Relaxed structures: KSr2AsCl2

In KSr2AsCl2, every K atom was replaced by Na, Cs or Tl. Each began in the structure of KSr2AsCl2, and the atoms and the lattice relaxed within its symmetry.

KSr2AsCl2 (P-6m2), relaxed in PBE (GPAW):
{"group": "P-6m2", "cell": {"a": 4.396, "c": 11.689}, "sites": [["As", "1a", 0, 0, 0], ["Cl", "2i", "2/3", "1/3", 0.3298], ["K", "1d", "1/3", "2/3", 0.5], ["Sr", "2h", "1/3", "2/3", 0.1489]]}

KSr2AsCl2 (P-6m2), relaxed in r2SCAN (VASP):
{"group": "P-6m2", "cell": {"a": 4.369, "c": 11.552}, "sites": [["As", "1a", 0, 0, 0], ["Cl", "2i", "2/3", "1/3", 0.3299], ["K", "1d", "1/3", "2/3", 0.5], ["Sr", "2h", "1/3", "2/3", 0.1499]]}

KSr2AsCl2 (P-6m2), relaxed in revPBE (SIESTA):
{"group": "P-6m2", "cell": {"a": 4.457, "c": 11.923}, "sites": [["As", "1a", 0, 0, 0], ["Cl", "2i", "2/3", "1/3", 0.3293], ["K", "1d", "1/3", "2/3", 0.5], ["Sr", "2h", "1/3", "2/3", 0.1474]]}

NaSr2AsCl2 (P-6m2), unstable to distortion according to a learned potential, relaxed in PBE (GPAW):
{"group": "P-6m2", "cell": {"a": 4.315, "c": 11.331}, "sites": [["As", "1a", 0, 0, 0], ["Cl", "2i", "2/3", "1/3", 0.3436], ["Na", "1d", "1/3", "2/3", 0.5], ["Sr", "2h", "1/3", "2/3", 0.155]]}

NaSr2AsCl2 (P-6m2), unstable to distortion according to a learned potential, relaxed in r2SCAN (VASP):
{"group": "P-6m2", "cell": {"a": 4.287, "c": 11.206}, "sites": [["As", "1a", 0, 0, 0], ["Cl", "2i", "2/3", "1/3", 0.344], ["Na", "1d", "1/3", "2/3", 0.5], ["Sr", "2h", "1/3", "2/3", 0.1558]]}

CsSr2AsCl2 (P-6m2), relaxed in PBE (GPAW):
{"group": "P-6m2", "cell": {"a": 4.471, "c": 12.232}, "sites": [["As", "1a", 0, 0, 0], ["Cl", "2i", "2/3", "1/3", 0.3112], ["Cs", "1d", "1/3", "2/3", 0.5], ["Sr", "2h", "1/3", "2/3", 0.1415]]}

CsSr2AsCl2 (P-6m2), relaxed in r2SCAN (VASP):
{"group": "P-6m2", "cell": {"a": 4.44, "c": 12.122}, "sites": [["As", "1a", 0, 0, 0], ["Cl", "2i", "2/3", "1/3", 0.31], ["Cs", "1d", "1/3", "2/3", 0.5], ["Sr", "2h", "1/3", "2/3", 0.142]]}

TlSr2AsCl2 (P-6m2), unstable to distortion according to a learned potential, relaxed in PBE (GPAW):
{"group": "P-6m2", "cell": {"a": 4.268, "c": 12.772}, "sites": [["As", "1a", 0, 0, 0], ["Cl", "2i", "2/3", "1/3", 0.2889], ["Sr", "2h", "1/3", "2/3", 0.1504], ["Tl", "1d", "1/3", "2/3", 0.5]]}

TlSr2AsCl2 (P-6m2), unstable to distortion according to a learned potential, relaxed in r2SCAN (VASP):
{"group": "P-6m2", "cell": {"a": 4.297, "c": 12.09}, "sites": [["As", "1a", 0, 0, 0], ["Cl", "2i", "2/3", "1/3", 0.3054], ["Sr", "2h", "1/3", "2/3", 0.1516], ["Tl", "1d", "1/3", "2/3", 0.5]]}

TlSr2AsCl2 (P-6m2), unstable to distortion according to a learned potential, relaxed in revPBE (SIESTA):
{"group": "P-6m2", "cell": {"a": 4.334, "c": 13.099}, "sites": [["As", "1a", 0, 0, 0], ["Cl", "2i", "2/3", "1/3", 0.2844], ["Sr", "2h", "1/3", "2/3", 0.1483], ["Tl", "1d", "1/3", "2/3", 0.5]]}

TlSr2AsCl2 (P-6m2), held on the lattice of KSr2AsCl2, relaxed in PBEsol (VASP):
{"group": "P-6m2", "cell": {"a": 4.321, "c": 11.448}, "sites": [["As", "1a", 0, 0, 0], ["Cl", "2i", "2/3", "1/3", 0.3193], ["Sr", "2h", "1/3", "2/3", 0.1532], ["Tl", "1d", "1/3", "2/3", 0.5]]}

TlSr2AsCl2 (P-6m2), held on the lattice of KSr2AsCl2, relaxed in PBE (GPAW):
{"group": "P-6m2", "cell": {"a": 4.396, "c": 11.689}, "sites": [["As", "1a", 0, 0, 0], ["Cl", "2i", "2/3", "1/3", 0.3148], ["Sr", "2h", "1/3", "2/3", 0.1519], ["Tl", "1d", "1/3", "2/3", 0.5]]}

TlSr2AsCl2 (P-6m2), held on the lattice of KSr2AsCl2, relaxed in r2SCAN (VASP):
{"group": "P-6m2", "cell": {"a": 4.369, "c": 11.552}, "sites": [["As", "1a", 0, 0, 0], ["Cl", "2i", "2/3", "1/3", 0.32], ["Sr", "2h", "1/3", "2/3", 0.1513], ["Tl", "1d", "1/3", "2/3", 0.5]]}
